Relaxed surfaces of Gd3InO6 (R-3)

Miller indices refer to the conventional cell with roughly a = 9.7 Å, c = 11.2 Å. A slab's termination, or an adsorbate's site, needn't be the most stable one. Unless it was free, the lattice is the bulk crystal's, which may come from another functional.

A (21-34) slab (30 Gd, 10 In and 60 O atoms), relaxed in r2SCAN:
100
Lattice="6.7074 0 0 0.511 21.4456 0 0 0 24.795" pbc="T T F"
O 4.615 17.041 7.801
Gd 4.757 9.485 7.873
O 6.097 19.478 7.933
O 6.423 11.099 7.998
O 1.144 5.888 8.084
O 2.739 8.804 8.21
Gd 0.621 13.085 8.229
O 2.744 13.553 8.209
Gd 3.892 19.263 8.249
O 6.305 2.324 8.331
In 6.609 17.499 8.293
In 3.083 6.616 8.447
Gd 2.915 15.826 8.449
O 4.081 21.438 8.357
O 3.54 4.572 8.506
O 5.081 7.467 8.476
O 0.53 15.404 8.516
Gd 5.846 0.206 8.661
Gd 1.312 3.733 8.698
O 1.986 17.921 8.687
Gd 4.702 3.271 9.758
Gd 6.739 6.779 9.793
O 4.283 10.601 9.766
O 5.9 13.175 9.937
Gd 3.626 12.804 10.111
O 1.301 21.014 10.113
O 2.475 2.48 10.215
In 6.33 11.007 10.217
In 2.843 0.358 10.331
O 6.614 4.516 10.259
O 3.774 15.221 10.347
O 2.324 7.046 10.434
Gd 2.465 9.325 10.401
O 1.655 11.717 10.476
O 6.393 17.546 10.458
O 3.792 19.492 10.481
O 4.952 0.973 10.613
O 6.91 9.021 10.601
Gd 6.116 15.313 10.667
Gd 1.562 18.855 10.858
O 4.15 4.253 11.834
O 5.612 6.734 11.928
Gd 4.937 18.354 12.038
Gd 6.56 0.534 12.107
O 1.022 14.738 12.109
Gd 3.323 6.382 12.302
O 2.192 0.552 12.408
In 6.193 4.689 12.395
O 3.487 8.827 12.381
O 6.096 11.18 12.355
O 3.473 13.225 12.393
In 3.095 15.412 12.395
O 2.718 17.6 12.396
O 6.802 19.645 12.435
Gd 2.356 2.997 12.488
Gd 5.827 8.845 12.682
O 5.168 16.086 12.68
Gd 1.254 12.471 12.752
O 0.068 2.645 12.862
O 1.53 5.126 12.955
Gd 4.628 11.97 13.932
Gd 6.782 15.512 14.123
O 5.477 0.359 14.188
O 0.728 8.407 14.176
O 2.398 11.333 14.309
O 6.504 13.279 14.332
O 4.536 19.107 14.315
Gd 3.215 0.055 14.389
O 3.355 2.333 14.356
O 2.417 15.603 14.443
O 5.772 4.863 14.53
In 2.837 9.021 14.459
O 3.204 6.899 14.575
In 6.569 19.818 14.573
O 4.889 9.811 14.677
Gd 2.564 18.021 14.679
O 6.998 17.65 14.852
Gd 5.649 2.6 14.998
Gd 0.977 6.109 15.032
O 1.908 20.223 15.023
Gd 4.368 5.646 16.092
Gd 6.541 9.173 16.129
O 4.204 12.904 16.103
O 0.599 1.912 16.313
In 2.597 2.763 16.343
O 2.14 4.806 16.283
Gd 3.275 14.999 16.341
O 5.66 15.422 16.273
O 2.11 9.387 16.433
O 6.082 7.055 16.458
Gd 2.299 11.562 16.541
In 6.288 13.326 16.497
O 2.941 0.575 16.58
O 3.445 17.272 16.581
Gd 5.569 17.741 16.56
O 4.535 3.491 16.706
O 6.475 19.727 16.792
O 6.801 11.347 16.857
Gd 1.434 21.339 16.917
O 1.575 13.784 16.988

A (21-31) slab (24 Gd, 8 In and 48 O atoms), relaxed in r2SCAN with the first 32 atoms held:
80
Lattice="6.7074 0 0 -0.7665 14.748 0 0 0 27.4136" pbc="T T F"
Gd 3.345 5.278 11.588
Gd 1.048 8.022 11.59
In 3.098 1.221 11.751
Gd 4.382 9.169 11.912
Gd 2.085 11.913 11.913
Gd 5.363 14.266 12.11
O -0.2 12.236 12.219
O 3.015 13.934 12.27
O 1.024 1.055 12.493
O 2.181 9.655 12.65
O 1.548 6.076 12.767
O 5.855 7.722 12.909
In 6.196 5.61 13.272
O -0.169 3.497 13.636
O 4.138 5.143 13.777
O 3.504 1.564 13.895
O 4.661 10.164 14.052
O 1.904 12.033 14.275
O 5.119 13.731 14.326
Gd -0.444 11.701 14.435
Gd 1.303 2.05 14.633
Gd 2.834 14.055 14.632
In 2.587 9.998 14.794
Gd 4.638 3.198 14.955
Gd 2.341 5.941 14.957
Gd 5.618 8.294 15.153
O 0.055 6.265 15.263
O 3.27 7.962 15.314
O 0.513 9.832 15.537
O 2.437 3.684 15.694
O 1.803 0.105 15.811
O 6.11 1.751 15.952
O 4.15 2.171 7.821
O 2.898 13.363 7.923
O 4.98 7.422 8.148
O 2.165 9.213 8.16
O 5.417 10.879 8.23
Gd -0.15 8.937 8.403
Gd 3.217 11.184 8.516
Gd 0.894 13.82 8.638
In 2.985 7.338 8.821
Gd 4.693 0.447 8.867
Gd 2.592 3.195 8.891
O 0.396 3.573 9.126
Gd 5.901 5.444 9.084
O 3.524 5.213 9.187
O 0.855 7.001 9.384
O 2.558 0.731 9.67
O 1.296 11.979 9.713
O 5.637 13.744 9.755
In 5.922 11.589 10.219
O -0.415 9.45 10.563
O 3.871 11.108 10.682
O 3.255 7.532 10.927
O 5.15 1.4 10.973
O 2.464 3.23 11.168
O 5.639 4.985 11.224
Gd 0.075 2.925 11.357
In 5.688 14.376 16.363
O 6.011 12.267 16.646
O 3.636 13.947 16.78
O 3.051 10.388 16.853
O 4.864 4.166 17.134
O 2.216 6.031 17.317
O 5.296 7.836 17.326
Gd 3.081 8.068 17.603
Gd -0.178 5.694 17.67
Gd 0.856 10.941 17.733
In 2.782 3.875 17.776
Gd 4.13 11.905 17.965
Gd 1.798 14.74 18.009
Gd 5.89 2.242 18.162
O 0.346 0.336 18.29
O 3.591 1.967 18.381
O 0.786 3.718 18.353
O 2.084 12.572 18.608
O 1.418 8.991 18.705
O 5.574 10.45 18.937
In 6.175 8.499 19.223
O 6.119 6.562 19.622

A (11-23) slab (24 Gd, 8 In and 48 O atoms), relaxed in r2SCAN with the first 31 atoms held:
80
Lattice="6.7074 0 0 0.2555 15.2229 0 0 0 26.9299" pbc="T T F"
O 6.11 3.599 11.416
O 5.886 14.363 11.559
O 3.526 1.2 11.714
Gd 1.303 4.925 11.684
O 4.393 11.873 11.807
Gd 3.6 14.065 11.89
Gd 5.874 1.368 12.042
In 6.452 12.389 12.262
Gd 6.774 8.186 12.482
Gd 2.596 10.712 12.633
O 1.803 12.905 12.716
Gd 4.638 4.63 12.839
O 2.415 8.354 12.81
O 0.311 10.414 12.964
O 6.538 5.956 13.107
O 2.437 3.903 13.342
O 0.769 1.022 13.588
In 2.843 1.768 13.736
O 4.917 2.514 13.885
O 3.504 14.855 14.13
O 6.11 12.803 14.365
O 5.63 8.344 14.508
Gd 1.303 14.128 14.633
O 3.526 10.404 14.662
O 4.138 5.854 14.756
Gd 3.345 8.046 14.839
Gd 5.874 10.572 14.99
In 6.196 6.37 15.21
Gd 6.519 2.167 15.431
Gd 2.341 4.693 15.582
O 1.548 6.886 15.665
O 1.262 13.138 7.846
In 3.217 13.602 8.302
O 3.653 11.606 8.395
O 6.487 9.524 8.574
O 4.661 14.973 8.617
O 5.855 5.207 8.711
Gd 1.422 10.982 8.777
O 3.805 7.206 8.873
O 4.355 2.844 8.984
Gd 3.612 4.968 9.027
Gd 6.048 7.416 9.126
In 6.385 3.262 9.309
Gd 6.75 14.312 9.366
Gd 2.759 1.478 9.67
O 1.769 3.721 9.684
O 0.297 1.294 9.87
Gd 4.877 10.588 9.86
O 6.712 12.006 10.14
O 2.364 14.455 10.1
O 2.621 9.934 10.441
O 0.999 7.017 10.681
In 3.041 7.815 10.751
O 5.145 8.479 10.995
O 3.489 5.591 11.22
O 2.13 2.295 15.746
Gd 4.676 13.831 15.763
O 6.699 4.383 16.008
O 6.511 15.213 16.013
O 2.461 13.22 16.328
O 0.796 10.278 16.525
In 2.874 11.008 16.649
O 4.947 11.763 16.835
O 3.282 8.904 16.99
O 3.415 4.157 17.481
O 5.792 6.704 17.514
Gd 3.09 1.863 17.65
O 5.5 2.261 17.698
Gd 1.1 8.123 17.732
Gd 5.467 4.494 17.824
O 4.291 15.009 17.832
In 6.141 0.243 18.142
Gd 6.651 11.362 18.331
Gd 2.438 13.736 18.508
O 1.438 0.78 18.556
Gd 4.385 8.094 18.627
O 2.217 11.551 18.62
O 6.928 13.583 18.818
O 6.212 9.314 18.972
O 2.459 7.353 19.151

A (0001) slab (18 Gd, 6 In and 36 O atoms, net moment 2 μB), relaxed in r2SCAN with the first 20 atoms held:
60
Lattice="9.6647 0 0 4.8323 8.3698 0 0 0 25.7643" pbc="T T F"
O 10.421 3.807 11.412
O 7.751 5.812 11.412
O 10.822 7.121 11.412
O 3.796 1.464 12.002
O 6.498 2.556 12.002
O 4.202 4.35 12.002
Gd 8.767 2.231 12.05
Gd 13.014 6.478 12.05
Gd 7.213 8.032 12.05
In 9.665 5.58 12.491
Gd 5.73 0.559 12.932
Gd 2.452 3.128 12.932
Gd 6.315 4.682 12.932
O 7.999 0.234 12.981
O 1.036 1.326 12.981
O 5.462 6.81 12.981
O 8.507 4.039 13.57
O 11.578 5.348 13.57
O 8.909 7.353 13.57
In 0 0 14.352
O 7.709 0.228 7.853
O 1.175 1.58 7.853
O 5.613 6.562 7.853
O 8.561 4.135 8.335
O 11.468 5.347 8.335
O 8.965 7.258 8.335
Gd 3.182 0.88 8.457
Gd 7.311 2.316 8.457
Gd 4.004 5.174 8.457
In 0 0 8.709
Gd 10.546 3.458 9.098
Gd 7.387 5.877 9.098
Gd 11.061 7.404 9.098
O 5.413 1.237 9.248
O 3.197 3.063 9.248
O 5.886 4.069 9.248
O 8.877 1.763 9.923
O 13.364 6.806 9.923
O 6.753 8.171 9.923
In 4.832 2.79 10.612
O 5.601 0.957 15.147
O 2.86 3.041 15.147
O 6.035 4.373 15.147
O 9.082 1.56 15.774
Gd 8.213 3.674 15.785
Gd 12.041 5.276 15.785
O 13.437 7.085 15.774
Gd 8.74 7.79 15.785
O 6.475 8.095 15.774
In 4.832 2.79 16.364
Gd 7.199 0.459 16.549
Gd 1.631 1.906 16.549
Gd 5.667 6.005 16.549
O 10.325 3.998 16.89
O 7.964 5.799 16.89
O 10.705 6.943 16.89
O 3.624 1.219 17.158
O 6.797 2.529 17.158
O 4.076 4.621 17.158
In 9.665 5.58 18.136

A (12-32) slab (24 Gd, 8 In and 48 O atoms), relaxed in r2SCAN:
80
Lattice="9.3033 0 0 -0.3684 11.7584 0 0 0 26.0724" pbc="T T F"
Gd 0.551 6.507 7.934
O 0.079 4.491 8.185
Gd 7.306 0.259 8.257
O 5.293 7.312 8.269
O 8.24 10.21 8.264
O 5.417 1.348 8.45
O 2.256 0.824 8.627
Gd 1.321 2.775 8.988
O 2.305 6.69 8.953
Gd 6.767 8.583 9.03
In 3.702 11.591 9.025
In 4.277 5.777 9.127
O 5.907 4.472 9.274
O 5.662 10.557 9.334
O 2.542 9.916 9.378
O 8.79 1.211 9.489
O 8.467 6.968 9.476
O 3.131 3.9 9.613
Gd 0.587 11.002 9.667
Gd 7.867 4.705 10.079
Gd 5.01 2.683 10.31
Gd 2.473 8.177 10.776
O 4.449 0.49 11.034
O 0.515 3.497 10.952
O 3.922 6.308 11.197
O 0.475 9.313 11.223
O 6.669 8.599 11.273
O 7.005 2.983 11.431
In 8.757 1.707 11.67
Gd 2.315 4.7 11.708
In 8.569 7.608 11.665
Gd 5.52 10.591 11.662
O 1.215 0.427 11.792
O 7.321 5.877 11.993
O 1.139 6.639 12.049
O 3.808 3.021 12.328
O 3.94 8.997 12.295
O 7.387 11.634 12.348
Gd 5.416 7.153 12.589
Gd 3.181 0.828 12.868
Gd -0.002 10.458 13.205
Gd 7.066 4.134 13.483
O 8.674 8.266 13.744
O 4.726 11.411 13.724
O 8.542 2.289 13.778
O 2.039 4.648 14.023
O 5.161 5.41 14.08
O 1.963 10.86 14.28
Gd 6.962 0.696 14.41
In 3.913 3.679 14.408
Gd 0.863 6.586 14.365
In 3.725 9.579 14.403
O 5.477 8.304 14.641
O 2.704 1.974 14.849
O 5.812 2.688 14.799
O 8.559 4.979 14.875
O 8.032 10.797 15.038
O 2.663 7.789 15.12
Gd 0.706 3.11 15.297
Gd 7.472 8.604 15.762
Gd 4.614 6.582 15.994
Gd 2.591 0.284 16.406
O 0.047 7.387 16.459
O 4.014 4.318 16.596
O 3.692 10.076 16.584
O 6.82 0.729 16.739
O 0.636 1.371 16.695
O 6.574 6.815 16.798
In 8.205 5.51 16.946
Gd 5.714 2.704 17.042
In 8.411 11.455 17.047
O 0.873 4.596 17.119
Gd 1.858 8.511 17.085
O 0.922 10.463 17.444
O 7.065 9.939 17.622
O 4.242 1.076 17.809
O 7.189 3.974 17.802
Gd 5.176 11.028 17.816
O 3.1 6.796 17.887
Gd 2.628 4.779 18.139

A (21-31) slab (48 Gd, 16 In and 96 O atoms), relaxed in r2SCAN:
160
Lattice="13.4148 0 0 -0.7665 14.748 0 0 0 27.5548" pbc="T T F"
In 12.429 14.405 7.74
O -0.416 12.52 8.014
O 6.443 12.419 8.075
O 10.508 14.203 8.197
O 3.804 14.453 8.422
O 9.866 10.481 8.456
O 3.166 10.682 8.454
O 0.743 1.152 8.654
O 5.233 4.622 8.669
O 11.939 4.652 8.712
O 9.093 6.336 8.662
O 2.412 6.457 8.718
O 5.608 8.027 8.781
O 12.323 8.022 8.79
Gd 6.787 6.144 8.941
Gd 0.126 6.199 8.963
Gd 3.427 8.51 9.047
Gd 4.558 12.478 9.04
Gd 10.097 8.341 9.071
Gd 7.744 11.163 9.091
Gd 1.15 11.251 9.137
Gd 11.011 12.102 9.312
Gd 9.51 0.284 9.407
Gd 2.923 0.421 9.352
In 9.91 4.513 9.363
In 3.251 4.611 9.375
Gd 6.118 2.646 9.575
Gd 12.85 2.824 9.574
O 7.441 0.872 9.689
O 10.491 2.378 9.688
O 3.758 2.491 9.761
O 1.11 4.25 9.984
O 7.801 4.181 9.968
O 8.899 12.784 10.129
O 1.535 9.214 10.236
O 1.924 12.947 10.187
O 8.244 9.054 10.259
O 5.866 10.872 10.398
O 12.566 10.866 10.378
In 6.182 8.771 10.714
In 12.892 8.778 10.716
O 6.537 6.602 11.126
O -0.147 6.642 11.151
O 4.107 8.302 11.237
O 10.833 8.273 11.255
O 11.411 13.326 11.445
O 10.245 4.725 11.484
O 3.511 4.779 11.503
O 4.649 13.371 11.45
O 9.451 0.421 11.683
O 2.588 0.529 11.68
O 12.645 2.142 11.695
O 5.877 2.215 11.747
Gd 7.021 0.131 11.803
Gd 0.332 0.066 11.958
Gd 3.579 2.509 12.087
Gd 10.307 2.455 12.077
Gd 8.024 5.201 12.119
Gd 1.315 5.239 12.175
In 9.327 13.132 12.231
In 2.604 13.165 12.194
Gd 2.311 9.107 12.424
Gd 9.019 9.092 12.41
Gd 4.653 6.429 12.454
Gd 11.368 6.401 12.51
Gd 5.576 11.475 12.538
Gd 12.329 11.425 12.61
O 0.031 9.395 12.741
O 6.733 9.401 12.731
O 3.242 11.126 12.763
O 9.996 11.112 12.754
O 7.221 13.015 12.924
O 0.497 13.009 12.998
O 9.135 6.845 13.192
O 2.44 6.858 13.228
O 8.499 3.242 13.307
O 1.786 3.26 13.302
O 6.148 4.945 13.491
O 12.833 4.918 13.492
In 6.449 2.799 13.785
In 13.162 2.809 13.774
O 0.048 0.663 14.067
O 6.778 0.69 14.065
O 4.41 2.348 14.257
O 11.112 2.366 14.251
O 2.989 13.498 14.33
O 9.709 13.511 14.366
O 4.932 7.347 14.56
O 11.623 7.341 14.633
O 2.187 9.23 14.795
O 8.848 9.244 14.803
O 5.398 10.961 14.817
O 12.111 10.955 14.827
Gd 6.515 8.931 14.948
Gd -0.147 8.881 15.02
Gd 7.476 13.955 15.048
Gd 3.118 11.249 15.134
Gd 9.825 11.264 15.148
Gd 0.776 13.927 15.104
In 9.517 7.224 15.327
Gd 4.881 0.369 15.383
Gd 11.586 0.406 15.439
In 2.826 7.191 15.364
Gd 2.617 3.1 15.471
Gd 9.304 3.153 15.482
Gd 5.864 5.542 15.6
O 0.319 3.394 15.811
Gd 12.59 5.477 15.755
O 6.966 3.466 15.863
O 3.608 5.079 15.878
O 10.16 5.187 15.875
O 2.685 0.83 16.055
O 9.366 0.883 16.074
O 0.781 6.985 16.108
O 7.433 7.031 16.112
O 1.322 12.054 16.321
O 8.011 12.083 16.303
O 5.576 13.715 16.407
O 12.307 13.754 16.432
In 5.952 11.579 16.842
In 12.662 11.585 16.844
O -0.436 9.484 17.16
O 6.278 9.49 17.18
O 3.895 11.142 17.321
O 10.6 11.302 17.299
O 3.505 7.409 17.371
O 9.945 7.572 17.429
O 5.086 1.359 17.573
O 11.809 1.427 17.59
O 2.438 3.118 17.797
O 9.12 3.23 17.87
O 12.17 4.736 17.869
Gd 6.761 2.785 17.984
Gd 0.078 2.962 17.983
In 2.945 0.997 18.183
In 9.701 1.095 18.195
Gd 3.273 5.188 18.207
Gd 10.101 5.325 18.151
Gd 7.833 8.254 18.246
Gd 4.279 9.105 18.422
Gd 0.872 7.878 18.518
Gd 11.1 9.192 18.467
Gd 2.002 11.846 18.511
Gd 8.747 12.014 18.487
Gd 5.304 14.158 18.596
Gd 12.057 14.212 18.618
O 7.672 0.956 18.846
O -0.179 12.329 18.777
O 6.521 12.334 18.768
O 3.018 13.9 18.839
O 0.963 0.986 18.888
O 5.454 4.458 18.904
O 9.751 14.02 18.895
O 1.627 5.903 19.137
O 2.263 9.674 19.104
O 8.977 9.875 19.102
O 8.336 6.153 19.361
O 5.845 7.836 19.544
O 12.401 7.934 19.481
In 6.416 5.952 19.821

A (0001) slab (36 Gd, 12 In and 72 O atoms), relaxed in r2SCAN:
120
Lattice="9.6647 0 0 0 16.7397 0 0 0 26.5462" pbc="T T F"
In 0.017 0.005 7.603
O 1.934 5.318 8.646
O 3.637 12.386 8.615
O 6.79 13.726 8.633
O 4.072 15.74 8.632
O 8.475 4.006 8.673
O 8.898 7.415 8.652
O 7.962 0.227 8.774
O 1.055 1.361 8.809
O 0.668 15.156 8.801
O 5.536 6.676 9.143
O 3.011 8.598 9.146
O 5.928 9.839 9.132
Gd 5.67 0.415 9.182
Gd 2.366 3.279 9.223
Gd 1.656 13.055 9.211
Gd 6.461 4.706 9.345
Gd 0.824 8.772 9.348
Gd 7.177 11.625 9.311
In 9.657 5.595 9.501
In 4.833 13.93 9.462
Gd 8.754 2.209 9.942
Gd 3.43 6.539 9.897
Gd 7.092 8.082 9.883
Gd 3.94 10.491 9.882
Gd 8.211 14.846 9.925
Gd 2.38 16.422 9.943
O 3.773 1.463 9.986
O 6.49 2.434 10.044
O 4.23 4.295 10.016
O 8.598 9.909 10.044
O 1.629 10.93 10.001
O 9.105 12.781 10.031
O 0.793 3.656 10.682
O 7.783 5.794 10.733
O 1.143 7.07 10.741
O 5.576 12.254 10.724
O 2.821 14.22 10.67
O 6.073 15.604 10.651
In 4.82 2.749 11.397
In 0.007 11.193 11.399
O 8.885 1.742 12.179
O 3.688 6.825 12.18
O 6.734 8.147 12.172
O 4.077 10.143 12.165
O 8.534 15.205 12.16
O 1.905 16.536 12.166
O 5.897 4.114 12.705
O 0.633 9.574 12.698
O 7.977 11.435 12.73
O 5.448 1.222 12.794
O 3.162 3.003 12.758
O 1.042 12.495 12.769
Gd 0.893 3.322 12.879
Gd 7.289 5.968 12.886
Gd 1.511 7.441 12.903
Gd 5.684 11.712 12.887
Gd 2.446 14.297 12.878
Gd 6.344 15.85 12.856
In 0 0 13.273
In 4.832 8.37 13.273
Gd 8.153 9.299 13.643
Gd 3.321 0.89 13.69
Gd 7.219 2.443 13.668
Gd 3.981 5.027 13.659
Gd 2.376 10.771 13.66
Gd 8.772 13.417 13.667
O 8.623 4.245 13.777
O 1.688 5.305 13.816
O 9.031 7.166 13.848
O 3.768 12.625 13.841
O 6.503 13.736 13.788
O 4.216 15.518 13.752
O 7.76 0.204 14.38
O 1.131 1.535 14.385
O 5.588 6.597 14.381
O 2.931 8.592 14.374
O 5.977 9.915 14.366
O 0.78 14.997 14.367
In 9.658 5.547 15.147
In 4.845 13.991 15.149
O 4.089 4.485 15.821
O 8.521 9.669 15.805
O 1.882 10.946 15.814
O 3.592 1.136 15.894
O 6.844 2.52 15.876
O 8.872 13.084 15.863
O 0.56 3.959 16.515
O 8.036 5.81 16.545
O 1.066 6.83 16.501
O 5.435 12.444 16.53
O 3.175 14.306 16.502
Gd 7.285 0.317 16.603
Gd 1.454 1.893 16.621
Gd 6.235 10.201 16.648
Gd 0.911 14.531 16.604
O 5.892 15.276 16.559
Gd 5.725 6.249 16.664
Gd 2.572 8.657 16.663
In 0.007 11.144 17.045
In 4.832 2.81 17.084
Gd 2.488 5.115 17.234
Gd 8.841 7.968 17.198
Gd 3.204 12.033 17.201
Gd 8.009 3.684 17.335
Gd 7.299 13.461 17.323
O 3.737 6.9 17.414
O 6.653 8.142 17.4
O 4.129 10.063 17.403
Gd 3.995 16.325 17.364
O 8.997 1.583 17.745
O 8.61 15.378 17.737
O 1.703 16.513 17.771
O 5.593 1 17.913
O 2.875 3.013 17.913
O 6.028 4.354 17.931
O 0.767 9.325 17.894
O 7.731 11.422 17.9
O 1.189 12.734 17.873
In 9.648 16.735 18.943
